Relaxed point defects in Ba2TeSe (R-3m)

Each is one defect in a periodic cell, named by the atoms that it adds and removes. Nearby atoms may have rearranged, and its site needn't be the most stable one. Unless it was free, the lattice is the bulk crystal's, which may come from another functional.

One Se vacancy (Ba32Se15Te16, net moment 1 μB), relaxed in r2SCAN+rVV10:
63
Lattice="9.6196 -5.5539 -7.8817 0 11.1077 -7.8817 19.2391 11.1077 -7.8817" pbc="T T T"
Ba 24.062 13.892 -21.558
Ba 26.472 12.494 -17.854
Ba 24.056 16.679 -17.854
Ba 21.726 12.544 -17.811
Te 16.851 9.729 -15.802
Te 21.627 9.729 -15.802
Te 19.239 13.865 -15.802
Ba 9.62 2.783 -13.679
Ba 14.417 2.784 -13.677
Ba 19.239 2.872 -13.715
Ba 7.22 6.94 -13.679
Ba 12.02 6.94 -13.679
Ba 16.823 6.957 -13.673
Ba 21.655 6.957 -13.673
Ba 9.62 11.093 -13.677
Ba 14.437 11.091 -13.673
Ba 19.239 11.108 -13.679
Ba 12.107 15.226 -13.715
Ba 16.853 15.275 -13.673
Se 7.215 4.166 -11.811
Se 12.024 4.166 -11.811
Se 16.841 4.154 -11.822
Se 21.637 4.154 -11.822
Se 9.62 8.33 -11.811
Se 14.429 8.331 -11.822
Se 19.239 8.332 -11.834
Se 12.018 12.508 -11.822
Se 16.835 12.496 -11.834
Se 21.643 12.496 -11.834
Se 14.416 16.662 -11.822
Ba 12.006 1.386 -9.972
Ba 9.62 5.554 -9.966
Ba 14.422 5.571 -9.972
Ba 19.239 5.568 -9.968
Ba 7.203 9.704 -9.972
Ba 12.036 9.704 -9.972
Ba 16.839 9.722 -9.966
Ba 21.639 9.722 -9.966
Ba 14.442 13.877 -9.968
Ba 19.239 13.879 -9.966
Ba 16.752 1.436 -9.93
Ba 9.62 13.79 -9.93
Te 7.212 -1.384 -7.882
Te 12.027 -1.384 -7.882
Te 4.81 2.777 -7.882
Te 14.429 2.777 -7.882
Te 2.408 6.938 -7.882
Te 16.832 6.938 -7.882
Te 4.815 11.108 -7.882
Te 9.62 11.108 -7.882
Te 14.424 11.108 -7.882
Te 9.62 2.796 -7.843
Te 7.231 6.933 -7.843
Te 12.008 6.933 -7.843
Ba 4.802 -0.017 -5.791
Ba 7.132 4.118 -5.834
Ba 2.386 4.168 -5.791
Se 4.81 -2.777 -3.941
Se 7.222 1.4 -3.941
Se 0 5.554 -3.941
Se 4.824 5.554 -3.941
Ba 4.797 2.77 -2.087
Te 0 0 0
